Relaxed structures: R-3 CaSnO3(0001) on P42/m La2Pd2O5(110)

2 cells of CaSnO3(0001) on 1 of La2Pd2O5(110), with [1-210] along [001]; the film is strained by +1.9% and −0.9% in the plane and −0.4% along its normal. The learned potential PET-MAD placed the film on the substrate, for up to three pairs of terminations. DFT then relaxed up to 6 Å on each side of the interface, with the rest of the substrate held and the rest of the film rigid, and the same atoms of each slab alone.

The interface (16 Ca, 20 La, 98 O, 20 Pd and 16 Sn atoms), relaxed in r2SCAN+rVV10:
170
Lattice="5.6108 0 0 0 9.4439 0 0 0 56" pbc="T T F"
O 1.453 3.623 6.596
O 4.158 3.625 6.596
La 5.61 8.304 6.751
Pd 2.804 5.053 6.99
O 1.409 6.567 7.375
O 4.201 6.567 7.371
La 2.806 1.966 7.624
Pd 0 3.375 7.927
O 1.38 9.398 8.124
O 4.235 9.397 8.133
Pd 5.609 6.077 8.775
La 2.805 7.661 9.086
O 1.378 2.851 9.377
O 4.235 2.854 9.377
Pd 2.804 4.278 9.756
La 0.001 0.751 10.047
O 1.435 5.715 10.195
O 4.174 5.717 10.194
O 1.434 8.496 11.165
O 4.178 8.498 11.167
La -0.001 3.983 11.313
Pd 2.805 0.453 11.693
O 1.36 1.863 12.077
O 4.251 1.863 12.077
La 2.805 6.471 12.302
Pd 0 8.094 12.59
O 1.403 4.722 13.043
O 4.208 4.722 13.043
Pd 0 1.349 13.496
La 2.805 2.973 13.783
O 1.36 7.581 14.009
O 4.251 7.581 14.009
Pd 2.805 8.991 14.392
La 0 5.462 14.791
O 1.445 0.966 14.905
O 4.165 0.966 14.905
O 1.445 3.756 15.902
O 4.165 3.756 15.902
La 0 8.704 16.016
Pd 2.805 5.175 16.415
O 1.36 6.585 16.799
O 4.251 6.585 16.799
La 2.805 1.748 17.024
Pd 0 3.372 17.311
O 1.403 0 17.765
O 4.208 0 17.765
Pd 0 6.072 18.218
La 2.805 7.695 18.505
O 1.36 2.859 18.731
O 4.251 2.859 18.731
Pd 2.805 4.269 19.114
La 0 0.74 19.513
O 1.445 5.688 19.627
O 4.165 5.688 19.627
O 1.445 8.478 20.624
O 4.165 8.478 20.624
La 0 3.982 20.738
Pd 2.805 0.453 21.137
O 1.36 1.863 21.52
O 4.251 1.863 21.52
La 2.805 6.471 21.746
Pd 0 8.094 22.033
O 1.403 4.722 22.486
O 4.208 4.722 22.486
Pd 0 1.349 22.94
La 2.805 2.973 23.227
O 1.36 7.581 23.453
O 4.251 7.581 23.453
Pd 2.805 8.991 23.836
La 0.001 5.475 24.206
O 1.439 0.949 24.373
O 4.172 0.949 24.375
O 1.453 3.731 25.322
O 4.169 3.729 25.321
La 0 8.723 25.536
Pd 2.809 5.184 25.754
O 1.41 6.648 26.099
O 4.202 6.65 26.101
La 2.813 1.735 26.492
Pd 0.007 3.365 26.731
O 1.405 0.003 27.422
O 4.217 0.001 27.426
Pd 0.001 6.08 27.436
La 2.802 7.5 27.939
O 1.366 2.891 28.178
O 4.255 2.874 28.155
Pd 2.819 4.295 28.445
O 1.433 5.718 28.777
O 4.196 5.71 28.798
La 0.021 1.078 28.953
Ca 0.061 4.502 30.09
O 1.722 1.569 31.13
O 5.133 9.196 31.084
O 4.66 2.622 31.191
O 1.959 7.391 31.207
O 2.038 4.553 31.405
O 4.736 5.991 31.539
Ca 2.979 9.251 31.632
Sn 2.876 2.943 32.184
Sn 0.176 7.551 32.186
Sn 0.105 1.38 32.466
Sn 2.926 6.033 32.488
O 3.815 1.394 33.364
O 4.005 7.671 33.415
O 0.925 9.164 33.378
O 1.234 2.677 33.576
O 3.565 4.349 33.613
O 1.186 6.415 33.644
Ca 0.114 4.509 34.376
Ca 2.839 9.204 34.64
Ca 0.073 7.657 35.345
Ca 2.879 2.974 35.376
O 1.87 1.112 36.312
O 4.984 3.044 36.315
O 1.701 4.682 36.314
O 4.675 5.834 36.312
O 2.179 7.766 36.315
O 4.507 9.404 36.314
Sn 0.056 1.36 37.278
Sn 2.862 6.082 37.278
Sn 0.052 4.529 37.668
Sn 2.857 9.251 37.668
O 1.042 0.053 38.63
O 4.019 1.207 38.633
O 0.735 2.848 38.633
O 3.847 4.775 38.63
O 1.214 5.929 38.633
O 3.54 7.569 38.633
Ca 2.849 2.934 39.561
Ca 0.044 7.656 39.561
Ca 0.064 1.381 40.45
Ca 2.869 6.103 40.45
O 2.179 1.47 41.38
O 4.507 3.108 41.379
O 1.87 4.26 41.378
O 4.984 6.192 41.38
O 1.701 7.83 41.379
O 4.675 8.982 41.378
Sn 0.056 4.508 42.343
Sn 2.862 9.23 42.343
Sn 2.857 2.955 42.733
Sn 0.052 7.677 42.733
O 3.54 1.274 43.699
O 1.042 3.201 43.695
O 4.019 4.355 43.698
O 0.735 5.996 43.699
O 3.847 7.923 43.695
O 1.214 9.077 43.698
Ca 0.044 1.36 44.626
Ca 2.849 6.082 44.626
Ca 0.052 4.54 45.51
Ca 2.858 9.262 45.51
O 2.152 4.6 46.446
O 4.958 9.322 46.446
O 1.709 1.551 46.458
O 4.638 2.725 46.456
O 4.515 6.273 46.458
O 1.833 7.447 46.456
Sn 2.834 2.95 47.52
Sn 0.028 7.672 47.52
Sn 0.025 1.395 47.736
Sn 2.83 6.117 47.736
O 3.861 1.601 48.751
O 1.125 2.786 48.752
O 3.525 4.491 48.752
O 1.055 6.322 48.751
O 3.931 7.508 48.752
O 0.719 9.213 48.752
Ca 5.607 4.536 49.397
Ca 2.802 9.258 49.397

The strained slab of R-3 CaSnO3(0001) alone (16 Ca, 48 O and 16 Sn atoms), relaxed in r2SCAN+rVV10:
80
Lattice="5.6108 0 0 0 9.4439 0 0 0 32" pbc="T T F"
Ca 0.134 4.533 6.658
Ca 2.939 9.252 6.658
O 1.804 1.567 7.243
O 4.678 2.737 7.248
O 2.229 4.571 7.241
O 4.606 6.291 7.241
O 1.871 7.457 7.247
O 5.034 9.294 7.24
Sn 2.909 2.947 8.267
Sn 0.102 7.67 8.267
Sn 0.099 1.392 8.476
Sn 2.904 6.114 8.476
O 3.904 1.609 9.538
O 1.219 2.796 9.538
O 1.096 6.331 9.537
O 4.023 7.519 9.537
O 3.591 4.467 9.55
O 0.786 9.188 9.55
Ca 0.072 4.524 10.504
Ca 2.878 9.247 10.504
Ca 2.893 2.983 11.385
Ca 0.087 7.705 11.385
O 1.883 1.141 12.307
O 4.997 3.073 12.309
O 1.714 4.711 12.308
O 4.688 5.863 12.307
O 2.192 7.795 12.309
O 4.52 9.433 12.308
Sn 0.069 1.39 13.272
Sn 2.875 6.112 13.272
Sn 0.065 4.559 13.662
Sn 2.87 9.281 13.662
O 1.055 0.082 14.624
O 4.032 1.236 14.627
O 0.748 2.877 14.628
O 3.86 4.804 14.624
O 1.227 5.958 14.627
O 3.553 7.599 14.628
Ca 2.862 2.964 15.555
Ca 0.057 7.686 15.555
Ca 0.077 1.41 16.444
Ca 2.882 6.132 16.444
O 2.192 1.499 17.374
O 4.52 3.137 17.373
O 1.883 4.289 17.372
O 4.997 6.221 17.374
O 1.714 7.859 17.373
O 4.688 9.011 17.372
Sn 0.069 4.538 18.338
Sn 2.875 9.26 18.338
Sn 2.87 2.985 18.727
Sn 0.065 7.707 18.727
O 3.553 1.303 19.693
O 1.055 3.23 19.689
O 4.032 4.384 19.692
O 0.748 6.025 19.693
O 3.86 7.952 19.689
O 1.227 9.106 19.692
Ca 0.057 1.39 20.62
Ca 2.862 6.112 20.62
Ca 0.065 4.569 21.504
Ca 2.871 9.291 21.504
O 2.165 4.629 22.44
O 4.971 9.351 22.44
O 1.722 1.58 22.452
O 4.651 2.754 22.45
O 4.528 6.302 22.452
O 1.846 7.476 22.45
Sn 2.847 2.98 23.514
Sn 0.042 7.702 23.514
Sn 0.038 1.425 23.73
Sn 2.843 6.146 23.73
O 3.874 1.63 24.745
O 1.138 2.816 24.746
O 3.538 4.52 24.746
O 1.068 6.352 24.745
O 3.944 7.537 24.746
O 0.732 9.242 24.746
Ca 0.009 4.565 25.392
Ca 2.815 9.287 25.392

The interface (16 Ca, 20 La, 98 O, 20 Pd and 16 Sn atoms), relaxed in r2SCAN+rVV10:
170
Lattice="5.6108 0 0 0 9.4439 0 0 0 57.6" pbc="T T F"
La 5.61 5.403 6.885
O 1.379 3.662 7.497
O 4.235 3.664 7.495
Pd 2.806 5.02 7.99
O 1.386 6.418 8.394
O 4.229 6.42 8.391
La 2.805 1.714 8.727
Pd 0 3.331 8.982
O 1.459 0.063 9.405
O 4.153 0.066 9.41
Pd 5.61 6.051 9.873
La 2.808 7.794 10.042
O 1.374 2.885 10.388
O 4.239 2.888 10.387
Pd 2.805 4.304 10.755
La 0.002 0.679 11.052
O 1.433 5.707 11.256
O 4.176 5.708 11.256
O 1.452 8.47 12.253
O 4.162 8.474 12.253
La 5.61 3.951 12.377
Pd 2.805 0.453 12.754
O 1.36 1.863 13.138
O 4.251 1.863 13.138
La 2.805 6.471 13.364
Pd 0 8.094 13.651
O 1.403 4.722 14.104
O 4.208 4.722 14.104
Pd 0 1.349 14.557
La 2.805 2.973 14.844
O 1.36 7.581 15.07
O 4.251 7.581 15.07
Pd 2.805 8.991 15.453
La 0 5.462 15.852
O 1.445 0.966 15.967
O 4.165 0.966 15.967
O 1.445 3.756 16.963
O 4.165 3.756 16.963
La 0 8.704 17.077
Pd 2.805 5.175 17.476
O 1.36 6.585 17.86
O 4.251 6.585 17.86
La 2.805 1.748 18.086
Pd 0 3.372 18.373
O 1.403 0 18.826
O 4.208 0 18.826
Pd 0 6.072 19.279
La 2.805 7.695 19.566
O 1.36 2.859 19.792
O 4.251 2.859 19.792
Pd 2.805 4.269 20.175
La 0 0.74 20.574
O 1.445 5.688 20.689
O 4.165 5.688 20.689
O 1.445 8.478 21.685
O 4.165 8.478 21.685
La 0 3.982 21.799
Pd 2.805 0.453 22.198
O 1.36 1.863 22.582
O 4.251 1.863 22.582
La 2.805 6.471 22.808
Pd 0 8.094 23.095
O 1.403 4.722 23.548
O 4.208 4.722 23.548
Pd 0 1.349 24.001
La 2.805 2.973 24.288
O 1.36 7.581 24.514
O 4.251 7.581 24.514
Pd 2.805 8.991 24.897
La 0.002 5.498 25.272
O 1.452 0.978 25.405
O 4.159 0.977 25.406
O 1.431 3.74 26.453
O 4.195 3.741 26.457
La 0.002 8.776 26.597
Pd 2.811 5.155 26.902
O 1.389 6.587 27.211
O 4.225 6.595 27.212
La 2.811 1.663 27.563
Pd 0.011 3.366 27.863
O 1.452 9.403 28.279
O 4.164 9.405 28.284
Pd 0.001 6.15 28.599
La 2.807 7.734 28.913
O 1.493 2.955 29.318
O 4.148 2.958 29.316
Pd 2.818 4.474 29.622
O 1.365 5.871 30.065
O 4.248 5.894 30.072
La 0.012 3.988 30.849
Ca 2.843 1.949 31.505
Ca 5.599 7.152 31.67
O 4.322 8.847 32.442
O 1.615 0.401 32.499
O 4.823 2.392 32.606
O 2.021 6.948 32.628
O 1.743 3.802 32.693
O 4.735 5.264 32.793
Sn 5.497 0.658 33.558
Sn 2.805 5.353 33.606
Sn 2.697 8.529 33.778
Sn 5.597 3.811 34.06
O 3.835 0.482 34.834
O 0.89 8.762 34.826
O 0.585 2.097 34.941
O 3.426 6.911 34.881
O 3.788 4.074 34.975
O 1.178 5.161 34.98
Ca 2.726 2.213 35.807
Ca 5.537 6.928 35.784
Ca 5.547 0.645 36.719
Ca 2.758 5.403 36.749
O 2.048 0.755 37.63
O 4.376 2.393 37.629
O 1.739 3.545 37.627
O 4.853 5.477 37.63
O 1.57 7.115 37.629
O 4.544 8.267 37.627
Sn 5.536 3.793 38.593
Sn 2.731 8.515 38.593
Sn 2.726 2.241 38.983
Sn 5.532 6.963 38.983
O 3.409 0.559 39.949
O 0.911 2.486 39.945
O 3.888 3.64 39.948
O 0.604 5.281 39.949
O 3.716 7.208 39.945
O 1.083 8.362 39.948
Ca 5.523 0.645 40.876
Ca 2.718 5.367 40.876
Ca 5.543 3.814 41.765
Ca 2.738 8.536 41.765
O 1.57 0.819 42.694
O 4.544 1.971 42.693
O 2.048 3.903 42.695
O 4.376 5.541 42.694
O 1.739 6.693 42.693
O 4.853 8.625 42.695
Sn 2.731 2.22 43.658
Sn 5.536 6.941 43.658
Sn 5.532 0.667 44.048
Sn 2.726 5.389 44.048
O 3.716 0.912 45.01
O 1.083 2.066 45.013
O 3.409 3.707 45.014
O 0.911 5.634 45.01
O 3.888 6.788 45.013
O 0.604 8.429 45.014
Ca 5.523 3.793 45.941
Ca 2.718 8.515 45.941
Ca 2.727 2.251 46.825
Ca 5.532 6.973 46.825
O 1.702 0.436 47.771
O 4.827 2.311 47.761
O 1.578 3.984 47.773
O 4.507 5.158 47.771
O 2.021 7.033 47.761
O 4.384 8.706 47.773
Sn 5.508 0.662 48.835
Sn 2.703 5.384 48.835
Sn 5.504 3.828 49.051
Sn 2.699 8.55 49.051
O 3.8 0.497 50.067
O 0.588 2.202 50.067
O 3.73 4.034 50.066
O 0.994 5.219 50.067
O 3.394 6.924 50.067
O 0.924 8.756 50.066
Ca 2.671 2.247 50.712
Ca 5.476 6.969 50.712
